Relaxed crystal structures

Sm2TmSi2 (P4/mbm), relaxed in r2SCAN:
{"group": "P4/mbm", "cell": {"a": 7.491, "c": 4.346}, "sites": [["Sm", "4g", 0.1763, 0.6763, 0], ["Tm", "2b", 0, 0, 0.5], ["Si", "4h", 0.384, 0.884, 0.5]]}

Y2C (R-3m), no spin, relaxed in r2SCAN:
{"group": "R-3m", "cell": {"a": 3.62, "c": 18.373}, "sites": [["Y", "6c", 0, 0, 0.26], ["C", "3a", 0, 0, 0]]}
